Relaxed surfaces of BaSn2As2 (P63/mmc)

Miller indices refer to the conventional cell with roughly a = 4.3 Å, c = 18.4 Å. A slab's termination, or an adsorbate's site, needn't be the most stable one. Unless it was free, the lattice is the bulk crystal's, which may come from another functional.

A (0001) slab (4 As, 2 Ba and 4 Sn atoms), relaxed in r2SCAN+rVV10:
10
Lattice="4.255 0 0 -2.1275 3.6849 0 0 0 32.0727" pbc="T T F"
Sn 2.127 1.228 7.873
As 0 0 9.255
Ba 0 2.457 11.418
As 0 0 13.59
Sn 2.127 1.228 14.925
Sn 0 2.457 17.148
As 0 0 18.482
Ba 2.127 1.228 20.655
As 0 0 22.818
Sn 0 2.457 24.199
